Relaxed surfaces of Hf2RePt (Fm-3m)

Miller indices refer to the conventional cell with roughly a = 6.6 Å. A slab's termination, or an adsorbate's site, needn't be the most stable one. Unless it was free, the lattice is the bulk crystal's, which may come from another functional.

A (110) slab (14 Hf, 7 Pt and 7 Re atoms), relaxed in r2SCAN:
28
Lattice="4.6422 0 0 0 6.5651 0 0 0 28.9267" pbc="T T F"
Hf 2.321 1.614 7.463
Hf 2.321 4.951 7.463
Re 0 0 7.674
Pt 0 3.283 7.652
Pt 2.321 0 9.843
Hf 0 1.627 9.793
Re 2.321 3.283 9.821
Hf 0 4.938 9.793
Hf 2.321 1.644 12.138
Hf 2.321 4.921 12.138
Re 0 0 12.174
Pt 0 3.283 12.154
Pt 2.321 0 14.463
Hf 0 1.636 14.463
Re 2.321 3.283 14.463
Hf 0 4.929 14.463
Re 0 0 16.753
Hf 2.321 1.644 16.789
Pt 0 3.283 16.772
Hf 2.321 4.921 16.789
Pt 2.321 0 19.084
Hf 0 1.627 19.133
Re 2.321 3.283 19.106
Hf 0 4.938 19.133
Re 0 0 21.252
Pt 0 3.283 21.275
Hf 2.321 1.614 21.464
Hf 2.321 4.951 21.464

A (111) slab (16 Hf, 8 Pt and 8 Re atoms), relaxed in r2SCAN:
32
Lattice="4.6422 0 0 0 8.0406 0 0 0 30.1615" pbc="T T F"
Pt 0 2.636 7.899
Hf 2.321 1.302 8.425
Hf 0 5.392 8.501
Re 2.321 4.047 9.451
Re 0 7.999 9.462
Hf 2.321 6.691 10.22
Hf 0 2.683 10.409
Pt 2.321 1.328 11.247
Pt 0 5.37 11.291
Hf 2.321 4.039 12.23
Hf 0 8.024 12.215
Re 0 2.684 13.226
Re 2.321 6.698 13.195
Hf 2.321 1.335 14.128
Hf 0 5.367 14.146
Pt 0 0.004 15.073
Pt 2.321 4.016 15.088
Hf 0 2.685 16.034
Hf 2.321 6.694 16.015
Re 2.321 1.336 16.936
Re 0 5.363 16.966
Hf 2.321 4.037 17.947
Hf 0 8.022 17.932
Pt 0 2.692 18.914
Pt 2.321 6.691 18.871
Hf 2.321 1.337 19.752
Hf 0 5.37 19.941
Re 2.321 4.062 20.699
Re 0 8.014 20.71
Hf 0 2.718 21.736
Hf 2.321 6.669 21.66
Pt 2.321 1.384 22.262

A (331) slab (28 Hf, 14 Pt and 14 Re atoms), relaxed in r2SCAN:
56
Lattice="9.2845 0 0 2.3211 10.1175 0 0 0 25.543" pbc="T T F"
Pt 4.642 2.957 7.841
Hf 2.259 1.558 7.983
Hf 7.021 1.552 7.983
Re 9.28 0.004 8.444
Re 4.647 0.018 8.466
Hf 4.648 8.527 8.614
Hf 9.279 8.511 8.613
Hf 4.636 5.312 9.236
Pt 2.324 6.908 9.152
Pt 6.96 6.926 9.152
Hf 9.292 5.266 9.286
Re 2.302 3.697 9.807
Re 6.983 3.701 9.8
Hf 9.282 2.157 10.08
Hf 4.642 2.094 10.227
Pt 2.323 0.503 10.538
Pt 6.961 0.501 10.543
Hf 6.962 9.041 10.89
Hf 2.322 9.057 10.871
Re 9.284 7.438 11.248
Re 4.642 7.451 11.253
Hf 2.32 5.847 11.606
Hf 6.963 5.845 11.606
Pt 4.642 4.337 11.969
Pt 9.284 4.318 11.978
Hf 2.313 2.678 12.381
Hf 6.972 2.678 12.378
Re 9.283 1.075 12.734
Re 4.644 1.055 12.809
Hf 4.651 9.57 13.162
Hf 9.276 9.57 13.165
Pt 2.321 7.911 13.574
Pt 6.964 7.929 13.565
Hf 4.643 6.4 13.937
Hf 9.284 6.403 13.937
Re 2.321 4.796 14.29
Re 6.963 4.809 14.295
Hf 4.642 3.191 14.672
Hf 9.286 3.206 14.653
Pt 2.319 1.627 15.005
Pt 6.966 1.629 15
Hf 9.284 0.036 15.316
Hf 6.965 10.091 15.463
Re 9.265 8.546 15.743
Re 4.662 8.551 15.736
Hf 2.327 6.935 16.307
Hf 6.956 6.982 16.257
Pt 4.64 5.34 16.391
Pt 9.288 5.321 16.391
Hf 2.315 3.721 16.929
Hf 6.969 3.737 16.93
Re 4.647 2.126 17.099
Re 9.28 2.112 17.077
Hf 2.383 0.572 17.56
Hf 6.905 0.578 17.56
Pt 2.322 9.291 17.702

A (211) slab (16 Hf, 8 Pt and 8 Re atoms), relaxed in r2SCAN:
32
Lattice="4.6422 0 0 0 11.3711 0 0 0 24.3807" pbc="T T F"
Hf 2.321 1.029 7.581
Hf 2.321 6.632 7.65
Re 2.321 3.749 7.706
Pt 2.321 9.487 7.734
Hf 0 2.929 8.75
Hf 0 8.64 8.742
Re 0 0.119 8.898
Pt 0 5.876 8.858
Hf 2.321 4.7 10.149
Pt 2.321 1.9 10.206
Re 2.321 7.564 10.172
Hf 2.321 10.472 10.171
Hf 0 0.96 11.495
Re 0 3.799 11.542
Hf 0 6.619 11.504
Pt 0 9.429 11.466
Re 2.321 11.363 12.839
Hf 2.321 2.83 12.886
Pt 2.321 5.732 12.915
Hf 2.321 8.543 12.877
Pt 0 1.89 14.175
Hf 0 4.689 14.21
Re 0 7.597 14.209
Hf 0 10.461 14.231
Re 2.321 3.671 15.483
Pt 2.321 9.285 15.523
Hf 2.321 0.862 15.631
Hf 2.321 6.521 15.639
Pt 0 5.674 16.647
Re 0 0.042 16.675
Hf 0 8.53 16.731
Hf 0 2.762 16.8
